Relaxed point defects in Te2CaBa (R-3m)

Each is one defect in a periodic cell, named by the atoms that it adds and removes. Nearby atoms may have rearranged, and its site needn't be the most stable one. Unless it was free, the lattice is the bulk crystal's, which may come from another functional.

One Te vacancy (Ba14Ca14Te27, charge +2), relaxed in r2SCAN+rVV10:
55
Lattice="-11.7879 4.0834 0 -2.3576 12.2503 0 -2.3576 -1.3611 -15.5038" pbc="T T T"
Te -11.764 6.782 -15.491
Ba -7.067 1.304 -13.426
Ba -14.166 5.454 -13.383
Ba -9.38 5.472 -13.414
Ba -4.701 5.462 -13.381
Ba -11.792 9.498 -13.374
Ba -7.078 9.54 -13.368
Ba -14.196 13.631 -13.426
Te -7.061 3.979 -11.293
Te -11.711 4.141 -11.296
Te -11.881 12.289 -11.298
Te -14.15 8.166 -11.226
Te -9.373 8.2 -11.134
Te -4.782 8.201 -11.137
Te -7.072 12.183 -11.135
Ca -7.074 6.545 -9.645
Ca -9.657 11.018 -9.647
Ca -4.493 11.017 -9.646
Ca -9.433 2.72 -9.52
Ca -4.697 2.705 -9.516
Ca -11.786 6.83 -9.517
Ca -14.172 10.88 -9.52
Te -2.369 1.34 -7.753
Te -9.425 5.464 -7.763
Te -4.733 5.466 -7.751
Te -11.764 9.535 -7.75
Te -14.174 13.604 -7.766
Te -9.416 13.591 -7.765
Ca -11.795 4.058 -5.998
Ca -7.094 4.102 -5.998
Ca -2.359 4.084 -5.995
Ca -11.763 12.258 -5.994
Ca -9.656 8.038 -5.871
Ca -4.492 8.039 -5.869
Ca -7.075 12.512 -5.868
Te -7.077 6.875 -4.38
Te -9.367 10.853 -4.375
Te -4.777 10.854 -4.38
Te -9.428 2.724 -4.29
Te -4.73 2.827 -4.218
Te -11.867 6.747 -4.219
Te -2.267 6.766 -4.218
Ba -2.412 1.334 -2.099
Ba -9.412 5.437 -2.131
Ba -4.726 5.501 -2.09
Ba -11.74 9.508 -2.088
Ba -7.071 9.515 -2.145
Ba -2.356 9.557 -2.139
Ba -9.448 13.594 -2.131
Te -0.026 0.024 -0.022
Te -7.069 4.076 -0.005
Te -2.367 4.091 -0.007
Te -4.687 8.212 -0.003
Te -11.79 12.249 -0.005
Te -7.105 12.201 -0.008

One Ba vacancy (Ba13Ca14Te28, charge -2), relaxed in r2SCAN+rVV10:
55
Lattice="-11.7879 4.0834 0 -2.3576 12.2503 0 -2.3576 -1.3611 -15.5038" pbc="T T T"
Te -9.429 2.726 -15.459
Te -4.705 2.745 -15.495
Te -11.808 6.809 -15.494
Te -14.127 10.875 -15.493
Ba -7.02 1.272 -13.382
Ba -14.197 5.356 -13.375
Ba -9.372 5.536 -13.378
Ba -4.763 5.538 -13.374
Ba -11.68 9.533 -13.372
Ba -14.246 13.618 -13.378
Te -14.142 8.168 -11.281
Te -11.769 4.09 -11.244
Te -7.074 4.068 -11.245
Te -9.437 8.162 -11.198
Te -4.701 8.162 -11.196
Te -11.795 12.266 -11.245
Te -7.071 12.267 -11.196
Ca -7.069 6.847 -9.568
Ca -9.391 10.871 -9.569
Ca -4.746 10.872 -9.569
Ca -9.426 2.724 -9.522
Ca -4.701 2.702 -9.538
Ca -11.77 6.83 -9.538
Ca -14.166 10.893 -9.539
Te -2.339 1.364 -7.744
Te -9.42 5.435 -7.744
Te -4.717 5.431 -7.743
Te -11.793 9.545 -7.744
Te -7.067 9.53 -7.733
Te -14.134 13.626 -7.745
Te -9.44 13.61 -7.745
Ca -11.785 4.09 -6.001
Ca -7.073 4.08 -6.002
Ca -2.352 4.087 -5.999
Ca -9.431 8.167 -6.004
Ca -4.701 8.169 -6.007
Ca -11.789 12.256 -5.999
Ca -7.073 12.253 -6.005
Te -9.44 2.727 -4.271
Te -4.71 2.712 -4.279
Te -11.784 6.815 -4.262
Te -7.059 6.816 -4.284
Te -2.353 6.811 -4.263
Te -9.434 10.886 -4.268
Te -4.715 10.891 -4.28
Ba -2.355 1.34 -2.082
Ba -9.415 5.447 -2.11
Ba -4.721 5.435 -2.112
Ba -11.789 9.532 -2.115
Ba -7.05 9.543 -2.081
Ba -2.377 9.541 -2.079
Ba -9.43 13.623 -2.11
Te -11.775 4.089 -0.055
Te -4.711 8.15 -0.054
Te -7.08 12.258 -0.05

One Ca vacancy (Ba14Ca13Te28, charge -2), relaxed in r2SCAN+rVV10:
55
Lattice="-11.7879 4.0834 0 -2.3576 12.2503 0 -2.3576 -1.3611 -15.5038" pbc="T T T"
Te -11.8 6.812 -15.502
Te -14.141 10.903 -15.501
Te -9.422 10.871 -15.498
Ba -7.096 1.375 -13.372
Ba -4.711 5.406 -13.376
Ba -9.4 5.466 -13.371
Ba -11.788 9.53 -13.362
Ba -14.139 5.399 -13.286
Ba -7.028 9.552 -13.282
Ba -14.184 13.633 -13.281
Te -11.708 4.124 -11.271
Te -4.716 8.068 -11.274
Te -7.145 12.295 -11.273
Te -7.07 4.084 -11.223
Te -14.131 8.172 -11.24
Te -9.439 8.179 -11.24
Te -11.786 12.238 -11.239
Ca -9.472 2.72 -9.511
Ca -4.688 2.682 -9.513
Ca -11.806 6.762 -9.505
Ca -7.052 6.844 -9.51
Ca -14.17 10.928 -9.503
Ca -9.377 10.894 -9.503
Te -11.784 9.527 -7.761
Te -7.059 1.37 -7.744
Te -2.356 1.465 -7.721
Te -9.424 5.428 -7.742
Te -4.729 5.446 -7.745
Te -7.159 9.475 -7.72
Te -14.056 13.559 -7.72
Ca -11.837 4.05 -6.099
Ca -4.715 8.221 -6.096
Ca -7.019 12.221 -6.097
Ca -7.067 4.081 -6
Ca -2.354 4.093 -6.009
Ca -9.437 8.164 -6.009
Ca -11.78 12.242 -6.01
Te -9.425 2.737 -4.258
Te -4.72 2.71 -4.253
Te -11.79 6.796 -4.252
Te -7.06 6.798 -4.254
Te -4.714 10.883 -4.275
Te -2.367 6.809 -4.249
Te -9.419 10.898 -4.249
Ba -2.362 1.341 -2.141
Ba -4.714 5.438 -2.129
Ba -9.439 5.454 -2.136
Ba -11.791 9.53 -2.135
Ba -7.068 9.519 -2.134
Ba -2.343 9.538 -2.143
Ba -9.427 13.613 -2.127
Te -2.343 4.045 -0.021
Te -7.103 4.092 -0.01
Te -4.689 8.191 -0.018
Te -2.356 12.247 -0.002

One Ca vacancy (Ba14Ca13Te28, charge -1, atomic moments summing to 0.6 μB), relaxed in r2SCAN+rVV10:
55
Lattice="-11.7879 4.0834 0 -2.3576 12.2503 0 -2.3576 -1.3611 -15.5038" pbc="T T T"
Te -14.141 2.721 -15.5
Te -9.419 10.875 -15.495
Ba -7.093 1.375 -13.374
Ba -4.702 5.411 -13.38
Ba -9.406 5.463 -13.378
Ba -11.786 9.532 -13.365
Ba -14.135 5.403 -13.293
Ba -7.03 9.55 -13.289
Ba -14.178 13.633 -13.282
Te -11.711 4.121 -11.236
Te -7.069 4.087 -11.222
Te -4.715 8.072 -11.242
Te -14.131 8.166 -11.229
Te -9.437 8.174 -11.23
Te -11.782 12.239 -11.223
Te -7.134 12.292 -11.25
Ca -9.454 2.723 -9.507
Ca -4.698 2.695 -9.51
Ca -11.796 6.775 -9.502
Ca -7.06 6.831 -9.505
Ca -14.164 10.904 -9.503
Ca -9.387 10.894 -9.5
Te -11.786 9.523 -7.757
Te -7.058 1.368 -7.742
Te -2.357 1.454 -7.734
Te -9.426 5.427 -7.742
Te -4.729 5.447 -7.744
Te -7.154 9.477 -7.734
Te -14.071 13.565 -7.736
Ca -11.836 4.059 -6.093
Ca -4.729 8.218 -6.092
Ca -7.024 12.221 -6.092
Ca -7.068 4.083 -6.003
Ca -2.361 4.102 -6.013
Ca -9.434 8.161 -6.012
Ca -11.769 12.234 -6.017
Te -9.435 2.732 -4.282
Te -4.719 2.712 -4.268
Te -11.796 6.798 -4.274
Te -7.062 6.799 -4.263
Te -2.368 6.818 -4.271
Te -9.415 10.895 -4.261
Te -4.715 10.884 -4.286
Ba -2.36 1.338 -2.137
Ba -4.714 5.441 -2.126
Ba -9.445 5.453 -2.135
Ba -11.792 9.531 -2.133
Ba -7.063 9.52 -2.128
Ba -2.347 9.542 -2.137
Ba -9.427 13.612 -2.126
Te -2.344 4.048 -0.019
Te -7.101 4.09 -0.013
Te -9.443 8.173 -0.001
Te -4.685 8.191 -0.008
Te -11.783 12.266 0

One interstitial Te atom (Ba14Ca14Te29, charge -2), relaxed in r2SCAN+rVV10:
57
Lattice="-11.7879 4.0834 0 -2.3576 12.2503 0 -2.3576 -1.3611 -15.5038" pbc="T T T"
Te -4.709 2.73 -15.461
Te -9.449 8.198 -14.493
Ba -7.086 1.418 -13.373
Ba -14.181 5.402 -13.376
Ba -4.654 5.43 -13.361
Ba -14.14 13.611 -13.39
Ba -9.421 5.327 -13.326
Ba -11.926 9.598 -13.313
Ba -6.957 9.592 -13.316
Te -11.82 4.055 -11.194
Te -7.036 4.095 -11.173
Te -14.157 8.116 -11.166
Te -4.672 8.145 -11.188
Te -11.792 12.294 -11.188
Te -7.107 12.276 -11.175
Te -9.426 8.165 -10.914
Ca -9.424 2.73 -9.486
Ca -4.72 2.719 -9.476
Ca -11.772 6.8 -9.468
Ca -7.075 6.817 -9.47
Ca -14.138 10.881 -9.488
Ca -9.438 10.878 -9.47
Ca -4.726 10.887 -9.494
Te -2.362 1.347 -7.743
Te -9.426 5.406 -7.713
Te -4.713 5.451 -7.744
Te -11.816 9.548 -7.72
Te -7.037 9.55 -7.704
Te -14.153 13.614 -7.747
Te -9.434 13.605 -7.733
Ca -11.797 4.087 -6
Ca -7.059 4.078 -6.002
Ca -2.361 4.087 -6.014
Ca -9.42 8.174 -6.013
Ca -4.72 8.178 -5.985
Ca -11.803 12.237 -6.001
Ca -7.067 12.243 -5.984
Te -9.436 2.709 -4.34
Te -4.691 2.703 -4.336
Te -11.777 6.839 -4.347
Te -7.067 6.79 -4.292
Te -2.393 6.805 -4.326
Te -9.447 10.887 -4.286
Te -4.699 10.911 -4.273
Ba -9.452 5.404 -2.194
Ba -2.326 9.521 -2.173
Ba -11.869 9.565 -2.152
Ba -9.447 13.642 -2.187
Ba -2.273 1.419 -2.142
Ba -4.714 5.348 -2.146
Ba -7.074 9.525 -2.133
Te -9.821 7.94 -0.195
Te -4.345 7.921 -0.167
Te -7.06 12.709 -0.183
Te -7.132 4.092 -0.037
Te -11.756 12.298 -0.044
Te -14.12 16.279 -0.029

One interstitial Te atom (Ba14Ca14Te29, charge -1, atomic moments summing to 0.5 μB), relaxed in r2SCAN+rVV10:
57
Lattice="-11.7879 4.0834 0 -2.3576 12.2503 0 -2.3576 -1.3611 -15.5038" pbc="T T T"
Te -4.691 2.759 -15.462
Te -4.73 10.832 -15.496
Te -9.853 8.061 -14.795
Ba -4.658 5.44 -13.352
Ba -7.144 9.472 -13.42
Ba -14.16 13.637 -13.381
Ba -7.07 1.427 -13.345
Ba -9.397 5.322 -13.278
Ba -14.254 5.36 -13.274
Ba -11.955 9.683 -13.187
Te -11.81 4.067 -11.183
Te -7.015 4.098 -11.163
Te -14.171 8.125 -11.154
Te -4.715 8.18 -11.23
Te -7.14 12.191 -11.183
Te -11.791 12.349 -11.156
Te -9.425 8.17 -11.025
Ca -4.714 2.693 -9.471
Ca -9.414 2.756 -9.467
Ca -11.769 6.805 -9.474
Ca -7.056 6.834 -9.478
Ca -14.161 10.909 -9.489
Ca -9.445 10.872 -9.459
Ca -4.731 10.877 -9.493
Te -2.342 1.354 -7.744
Te -9.4 5.439 -7.725
Te -4.699 5.45 -7.743
Te -11.809 9.543 -7.732
Te -7.041 9.547 -7.697
Te -14.144 13.624 -7.747
Te -9.422 13.605 -7.731
Ca -11.746 4.108 -6.013
Ca -7.034 4.064 -6.005
Ca -2.349 4.089 -6.004
Ca -9.416 8.176 -6.01
Ca -4.694 8.173 -5.999
Ca -11.803 12.241 -6.009
Ca -7.047 12.273 -5.995
Te -9.394 2.688 -4.331
Te -4.673 2.72 -4.297
Te -11.746 6.849 -4.322
Te -7.05 6.757 -4.302
Te -2.377 6.808 -4.3
Te -9.443 10.91 -4.3
Te -4.624 10.952 -4.313
Ba -6.987 9.55 -2.374
Ba -9.433 5.348 -2.204
Ba -2.299 9.536 -2.16
Ba -2.25 1.435 -2.14
Ba -4.694 5.395 -2.118
Ba -11.831 9.577 -2.15
Ba -9.393 13.629 -2.144
Te -9.881 7.826 -0.109
Te -4.392 8.016 -0.101
Te -6.964 12.649 -0.094
Te -7.096 4.094 -0.012
Te -11.726 12.294 -0.009

One interstitial Ba atom (Ba15Ca14Te28, charge +1, atomic moments summing to 0.3 μB), loosely relaxed in r2SCAN+rVV10:
57
Lattice="-11.7879 4.0834 0 -2.3576 12.2503 0 -2.3576 -1.3611 -15.5038" pbc="T T T"
Te -4.699 2.739 -15.485
Ba -9.43 8.164 -14.449
Ba -14.127 13.622 -13.39
Ba -7.019 1.363 -13.325
Ba -4.751 5.428 -13.332
Ba -14.158 5.469 -13.333
Ba -9.413 5.091 -13.214
Ba -12.112 9.717 -13.236
Ba -6.754 9.679 -13.206
Te -11.846 4.05 -11.175
Te -4.64 8.14 -11.172
Te -14.205 8.16 -11.169
Te -9.46 8.196 -11.209
Te -11.792 12.319 -11.181
Te -7.04 4.049 -11.147
Te -7.058 12.284 -11.148
Ca -11.816 6.8 -9.491
Ca -7.043 6.807 -9.485
Ca -9.439 10.91 -9.477
Ca -9.445 2.723 -9.436
Ca -4.709 2.718 -9.424
Ca -14.127 10.891 -9.434
Ca -4.713 10.882 -9.425
Te -9.426 5.463 -7.778
Te -11.785 9.517 -7.752
Te -2.348 1.372 -7.73
Te -4.708 5.446 -7.731
Te -7.085 9.519 -7.746
Te -14.15 13.622 -7.724
Te -9.445 13.602 -7.737
Ca -11.765 4.122 -6.011
Ca -7.065 4.061 -6.018
Ca -2.352 4.083 -5.982
Ca -9.447 8.148 -6.027
Ca -4.705 8.161 -6.011
Ca -11.821 12.242 -6.012
Ca -7.079 12.269 -6.025
Te -9.433 2.718 -4.327
Te -4.716 2.687 -4.286
Te -11.76 6.822 -4.274
Te -7.06 6.763 -4.319
Te -2.377 6.813 -4.287
Te -9.47 10.893 -4.33
Te -4.697 10.932 -4.324
Ba -7.088 9.531 -2.438
Ba -2.309 1.4 -2.159
Ba -9.399 5.392 -2.19
Ba -4.708 5.369 -2.182
Ba -11.837 9.566 -2.165
Ba -2.356 9.578 -2.199
Ba -9.484 13.591 -2.191
Te -9.585 8.041 -0.096
Te -4.566 8.044 -0.127
Te -7.063 12.454 -0.057
Te -7.045 4.015 -0.031
Te -11.738 4.113 -0.02
Te -11.869 12.283 -0.025

One interstitial Ca atom (Ba14Ca15Te28, charge +2), loosely relaxed in r2SCAN+rVV10:
57
Lattice="-11.7879 4.0834 0 -2.3576 12.2503 0 -2.3576 -1.3611 -15.5038" pbc="T T T"
Te -11.75 6.825 -15.502
Ba -7.069 9.529 -13.81
Ba -7.105 1.334 -13.447
Ba -9.388 5.422 -13.441
Ba -4.712 5.396 -13.423
Ba -14.107 5.475 -13.422
Ba -11.828 9.55 -13.416
Ba -14.151 13.657 -13.44
Te -4.707 0.057 -11.262
Te -7.058 3.994 -11.275
Te -11.727 4.14 -11.269
Te -9.481 8.139 -11.261
Te -4.668 8.127 -11.26
Te -11.866 12.284 -11.273
Te -14.143 8.17 -11.24
Ca -7.07 9.527 -10.5
Ca -9.429 2.725 -9.507
Ca -4.686 2.757 -9.479
Ca -11.829 6.817 -9.479
Ca -14.13 10.852 -9.48
Ca -7.076 6.396 -9.367
Ca -9.774 11.103 -9.364
Ca -4.358 11.09 -9.356
Te -7.077 1.423 -7.718
Te -2.352 1.409 -7.701
Te -9.482 5.418 -7.718
Te -4.675 5.416 -7.702
Te -11.827 9.517 -7.705
Te -14.089 13.588 -7.718
Te -7.073 9.529 -7.635
Ca -9.47 8.144 -5.956
Ca -4.651 8.147 -5.956
Ca -7.084 12.292 -5.956
Ca -11.784 4.089 -5.927
Ca -7.086 4.084 -5.941
Ca -2.351 4.084 -5.927
Ca -11.786 12.264 -5.928
Te -9.438 2.747 -4.271
Te -4.735 2.715 -4.28
Te -11.778 6.816 -4.254
Te -7.047 6.813 -4.311
Te -2.34 6.795 -4.254
Te -9.439 10.887 -4.286
Te -4.721 10.887 -4.29
Ba -2.366 1.379 -2.188
Ba -4.708 5.401 -2.168
Ba -9.384 5.483 -2.163
Ba -7.088 9.511 -2.198
Ba -2.341 9.529 -2.182
Ba -9.48 13.618 -2.167
Ba -11.781 9.529 -2.108
Te -11.745 4.135 -0.086
Te -4.699 8.111 -0.083
Te -7.134 12.257 -0.086
Te -2.36 4.049 -0.01
Te -7.07 4.076 -0.032
Te -11.816 12.27 -0.001

Te in place of one Ba atom (Ba13Ca14Te29, charge +2), relaxed in r2SCAN+rVV10:
56
Lattice="-11.7879 4.0834 0 -2.3576 12.2503 0 -2.3576 -1.3611 -15.5038" pbc="T T T"
Te -4.743 2.759 -15.489
Te -7.079 7.043 -15.321
Te -9.218 10.762 -15.286
Te -4.942 10.779 -15.283
Ba -7.09 1.381 -13.352
Ba -9.433 5.426 -13.368
Ba -14.156 5.48 -13.362
Ba -4.7 5.462 -13.376
Ba -11.807 9.514 -13.37
Te -7.074 9.536 -13.382
Ba -14.127 13.628 -13.355
Te -4.979 8.331 -11.455
Te -7.08 11.924 -11.479
Te -9.186 8.305 -11.45
Te -11.796 4.118 -11.227
Te -7.051 4.088 -11.227
Te -14.152 8.185 -11.204
Te -11.807 12.239 -11.225
Ca -9.43 2.733 -9.509
Ca -11.856 6.762 -9.457
Ca -7.08 6.829 -9.501
Ca -9.426 10.888 -9.502
Ca -4.724 10.891 -9.504
Ca -4.731 2.867 -9.43
Ca -14.059 10.867 -9.446
Te -7.038 1.372 -7.794
Te -2.418 1.365 -7.782
Te -9.443 5.479 -7.782
Te -4.707 5.528 -7.758
Te -11.751 9.499 -7.767
Te -7.078 9.542 -7.752
Te -14.165 13.602 -7.788
Ca -11.801 4.082 -6.003
Ca -7.081 4.108 -5.997
Ca -2.355 4.099 -5.972
Ca -9.416 8.167 -5.98
Ca -4.729 8.213 -5.975
Ca -11.777 12.255 -6.002
Ca -7.084 12.26 -5.985
Te -9.414 2.712 -4.264
Te -11.795 6.79 -4.262
Te -2.365 6.826 -4.264
Te -9.428 10.903 -4.257
Te -4.718 2.774 -4.244
Te -7.096 6.8 -4.226
Te -4.718 10.918 -4.239
Ba -2.371 1.396 -2.123
Ba -9.477 5.415 -2.109
Ba -4.715 5.508 -2.1
Ba -11.793 9.531 -2.129
Ba -7.093 9.527 -2.13
Ba -2.348 9.535 -2.131
Ba -9.387 13.602 -2.118
Te -7.072 4.077 -0.009
Te -9.441 8.13 0.001
Te -11.755 12.272 -0.002

Te in place of one Ba atom (Ba13Ca14Te29, charge -2), loosely relaxed in r2SCAN+rVV10:
56
Lattice="-11.7879 4.0834 0 -2.3576 12.2503 0 -2.3576 -1.3611 -15.5038" pbc="T T T"
Te -11.84 6.778 -15.458
Te -14.087 10.856 -15.486
Ba -2.543 1.141 -13.388
Ba -7.126 1.432 -13.391
Ba -9.406 5.506 -13.38
Ba -4.745 5.539 -13.386
Ba -11.557 9.546 -13.353
Ba -14.254 13.592 -13.396
Te -7.73 10.97 -13.193
Te -11.785 4.037 -11.25
Te -14.131 8.14 -11.32
Te -7.063 4.106 -11.211
Te -4.687 8.135 -11.179
Te -11.802 12.276 -11.233
Te -9.487 8.027 -11.115
Te -4.544 0.062 -10.791
Ca -9.408 10.805 -9.609
Ca -14.138 10.852 -9.552
Ca -9.42 2.716 -9.508
Ca -4.695 2.876 -9.472
Ca -11.826 6.757 -9.523
Ca -7.065 6.842 -9.532
Ca -4.585 10.746 -9.454
Te -2.35 1.345 -7.721
Te -9.428 5.402 -7.723
Te -4.7 5.464 -7.703
Te -11.786 9.513 -7.75
Te -7.061 9.488 -7.71
Te -14.079 13.572 -7.697
Te -9.425 13.6 -7.75
Ca -7.076 4.045 -6.001
Ca -11.782 4.076 -5.979
Ca -2.34 4.075 -5.99
Ca -9.427 8.141 -6.016
Ca -4.687 8.164 -5.974
Ca -11.748 12.217 -5.992
Ca -7.074 12.228 -6.008
Te -9.448 2.709 -4.285
Te -4.696 2.694 -4.281
Te -11.788 6.816 -4.278
Te -7.041 6.782 -4.308
Te -2.331 6.78 -4.262
Te -9.423 10.855 -4.269
Te -4.711 10.874 -4.267
Ba -9.41 5.473 -2.164
Ba -9.472 13.637 -2.172
Ba -2.323 1.334 -2.082
Ba -4.714 5.425 -2.127
Ba -11.77 9.518 -2.098
Ba -7.066 9.462 -2.116
Ba -2.37 9.493 -2.089
Te -7.162 12.233 -0.255
Te -11.666 4.048 -0.17
Te -7.118 4.091 -0.022
Te -2.361 4.126 -0.009
Te -4.727 8.141 -0.043

Te in place of one Ba atom (Ba13Ca14Te29, charge -4), relaxed in r2SCAN+rVV10:
56
Lattice="-11.7879 4.0834 0 -2.3576 12.2503 0 -2.3576 -1.3611 -15.5038" pbc="T T T"
Te -9.419 2.764 -15.454
Te -4.711 2.781 -15.501
Te -14.117 10.915 -15.496
Ba -7.005 1.322 -13.382
Ba -14.193 5.416 -13.381
Ba -9.248 5.771 -13.386
Ba -4.9 5.773 -13.389
Ba -11.639 9.556 -13.36
Ba -14.262 13.663 -13.385
Te -7.091 8.305 -12.966
Te -11.769 4.135 -11.27
Te -14.216 8.198 -11.3
Te -11.748 12.3 -11.253
Te -7.096 4.066 -11.231
Te -7.05 12.303 -11.186
Te -9.922 8.173 -10.865
Te -4.219 8.169 -10.907
Ca -7.071 7.172 -10.048
Ca -4.73 2.759 -9.556
Ca -9.405 10.911 -9.563
Ca -4.691 10.898 -9.57
Ca -9.444 2.764 -9.535
Ca -12.017 6.726 -9.423
Ca -13.946 10.78 -9.415
Te -9.462 5.431 -7.755
Te -7.056 9.544 -7.775
Te -2.422 1.332 -7.673
Te -4.694 5.434 -7.745
Te -9.459 13.619 -7.742
Te -14.08 13.662 -7.669
Te -11.77 9.539 -7.599
Ca -7.079 4.121 -6.072
Ca -11.758 4.108 -5.985
Ca -2.379 4.102 -5.984
Ca -9.406 8.133 -6.045
Ca -4.69 8.16 -6.045
Ca -7.115 12.212 -6.019
Ca -11.791 12.284 -5.965
Te -4.729 2.639 -4.348
Te -9.394 2.78 -4.258
Te -7.067 6.818 -4.335
Te -2.349 6.814 -4.275
Te -9.444 10.89 -4.265
Te -4.715 10.911 -4.302
Te -11.778 6.839 -4.245
Ba -4.731 5.268 -2.231
Ba -2.351 1.357 -2.091
Ba -9.377 5.498 -2.102
Ba -11.81 9.569 -2.101
Ba -7.053 9.561 -2.124
Ba -2.354 9.572 -2.126
Ba -9.435 13.649 -2.104
Te -4.696 7.965 -0.534
Te -11.751 4.163 -0.099
Te -7.082 12.313 -0.093
Te -9.449 8.224 -0.009

Te in place of one Ba atom (Ba13Ca14Te29, charge +1, atomic moments summing to 0.6 μB), relaxed in r2SCAN+rVV10:
56
Lattice="-11.7879 4.0834 0 -2.3576 12.2503 0 -2.3576 -1.3611 -15.5038" pbc="T T T"
Te -9.402 2.747 -15.49
Te -4.74 2.763 -15.491
Te -11.773 6.804 -15.502
Te -14.095 10.886 -15.49
Te -7.055 7.05 -15.334
Te -9.193 10.786 -15.312
Ba -7.095 1.374 -13.35
Ba -14.159 5.429 -13.401
Ba -4.705 5.462 -13.372
Te -7.059 9.548 -13.379
Ba -14.183 13.638 -13.4
Ba -9.43 5.486 -13.33
Ba -11.755 9.501 -13.333
Te -7.113 11.904 -11.469
Te -5.023 8.315 -11.448
Te -11.819 4.085 -11.235
Te -7.062 4.077 -11.225
Te -9.483 8.137 -11.168
Te -14.185 8.163 -11.227
Te -11.843 12.252 -11.24
Ca -9.447 2.727 -9.513
Ca -11.826 6.779 -9.484
Ca -7.15 6.822 -9.494
Ca -9.475 10.835 -9.504
Ca -14.082 10.854 -9.467
Ca -4.74 10.884 -9.514
Ca -4.732 2.842 -9.445
Te -7.043 1.354 -7.801
Te -2.416 1.361 -7.782
Te -4.72 5.518 -7.771
Te -14.171 13.595 -7.789
Te -9.45 5.433 -7.726
Te -11.801 9.522 -7.717
Te -7.085 9.544 -7.74
Ca -11.795 4.076 -5.992
Ca -7.072 4.097 -5.994
Ca -2.368 4.102 -5.971
Ca -9.42 8.173 -5.98
Ca -4.715 8.21 -5.982
Ca -11.778 12.26 -5.989
Ca -7.08 12.266 -5.984
Te -9.384 2.707 -4.263
Te -11.787 6.811 -4.283
Te -7.046 6.83 -4.26
Te -2.357 6.829 -4.252
Te -4.718 2.778 -4.232
Te -9.418 10.916 -4.242
Te -4.709 10.915 -4.247
Ba -9.397 5.463 -2.157
Ba -2.336 1.4 -2.135
Ba -4.708 5.527 -2.092
Ba -11.78 9.53 -2.125
Ba -7.069 9.539 -2.124
Ba -2.318 9.555 -2.128
Ba -9.374 13.615 -2.084
Te -11.763 4.122 -0.051

Te in place of one Ba atom (Ba13Ca14Te29, charge -1, atomic moments summing to 0.6 μB), relaxed in r2SCAN+rVV10:
56
Lattice="-11.7879 4.0834 0 -2.3576 12.2503 0 -2.3576 -1.3611 -15.5038" pbc="T T T"
Te -9.453 2.709 -15.473
Te -11.82 6.777 -15.49
Te -14.105 10.869 -15.491
Ba -7.047 1.354 -13.388
Ba -14.232 5.369 -13.381
Ba -9.388 5.519 -13.377
Ba -4.77 5.559 -13.39
Te -7.275 10.938 -13.432
Ba -11.703 9.5 -13.345
Ba -14.212 13.585 -13.349
Te -14.162 8.158 -11.279
Te -11.787 4.065 -11.25
Te -7.065 4.078 -11.238
Te -9.455 8.129 -11.182
Te -4.693 8.153 -11.18
Te -11.763 12.241 -11.239
Te -7.014 12.235 -10.906
Ca -9.42 2.713 -9.521
Ca -4.71 2.859 -9.477
Ca -11.786 6.789 -9.531
Ca -7.076 6.847 -9.55
Ca -9.478 10.776 -9.485
Ca -4.616 10.767 -9.462
Ca -14.154 10.878 -9.528
Te -2.369 1.341 -7.766
Te -9.415 13.588 -7.769
Te -9.43 5.41 -7.742
Te -4.719 5.455 -7.713
Te -11.815 9.501 -7.718
Te -7.067 9.492 -7.702
Te -14.094 13.587 -7.704
Ca -11.791 4.08 -5.991
Ca -7.083 4.052 -6.001
Ca -2.365 4.058 -5.984
Ca -9.43 8.13 -5.995
Ca -4.704 8.155 -5.971
Ca -11.769 12.224 -5.981
Ca -7.069 12.229 -6.002
Te -9.449 2.712 -4.275
Te -4.714 2.692 -4.27
Te -11.794 6.795 -4.259
Te -7.068 6.768 -4.282
Te -2.353 6.773 -4.262
Te -9.426 10.868 -4.265
Te -4.714 10.883 -4.26
Ba -9.475 13.634 -2.155
Ba -2.352 1.357 -2.097
Ba -9.411 5.442 -2.136
Ba -4.729 5.427 -2.109
Ba -11.781 9.526 -2.113
Ba -7.067 9.467 -2.133
Ba -2.376 9.479 -2.106
Te -4.738 8.162 -0.052
Te -7.152 12.208 -0.142
Te -14.086 16.288 -0.093
Te -2.356 4.134 -0.004

Te in place of one Ca atom (Ba14Ca13Te29, charge +2), relaxed in r2SCAN+rVV10:
56
Lattice="-11.7879 4.0834 0 -2.3576 12.2503 0 -2.3576 -1.3611 -15.5038" pbc="T T T"
Te -14.142 2.734 -15.496
Te -4.728 2.744 -15.501
Te -7.07 6.786 -15.489
Ba -7.062 1.35 -13.391
Ba -9.438 5.434 -13.393
Ba -14.149 5.474 -13.421
Ba -4.701 5.46 -13.384
Ba -11.786 9.521 -13.38
Ba -7.093 9.518 -13.425
Ba -14.121 13.599 -13.427
Te -7.066 4.077 -11.252
Te -11.874 4.04 -11.173
Te -9.416 8.15 -11.232
Te -14.154 8.168 -11.229
Te -4.717 8.26 -11.175
Te -6.995 12.205 -11.17
Te -11.78 12.258 -11.235
Ca -9.388 2.72 -9.503
Ca -4.728 2.76 -9.497
Ca -11.772 6.843 -9.51
Ca -7.094 6.767 -9.5
Ca -14.122 10.86 -9.512
Ca -9.468 10.879 -9.511
Te -4.72 10.886 -9.543
Te -2.355 1.19 -7.836
Te -4.701 5.446 -7.759
Te -9.445 5.454 -7.761
Te -6.933 9.601 -7.834
Te -9.432 13.596 -7.762
Te -14.293 13.698 -7.844
Te -11.79 9.537 -7.738
Ca -11.778 4.082 -5.956
Ca -7.074 4.081 -6.007
Ca -9.504 8.106 -5.952
Ca -4.719 8.156 -5.959
Ca -7.079 12.257 -5.959
Ca -2.371 4.182 -5.946
Ca -11.694 12.219 -5.945
Te -9.432 2.701 -4.303
Te -4.692 2.731 -4.307
Te -11.837 6.804 -4.29
Te -7.093 6.815 -4.307
Te -2.332 6.858 -4.285
Te -9.398 10.845 -4.289
Te -4.718 10.886 -4.271
Ba -4.716 5.454 -2.158
Ba -9.423 13.601 -2.151
Ba -2.368 1.354 -2.126
Ba -9.438 5.435 -2.149
Ba -11.783 9.526 -2.125
Ba -7.059 9.517 -2.126
Ba -2.359 9.545 -2.121
Te -7.055 4.075 -0.014
Te -9.423 8.151 -0.007
Te -11.784 12.244 -0.006
Te -7.083 12.254 -0.001
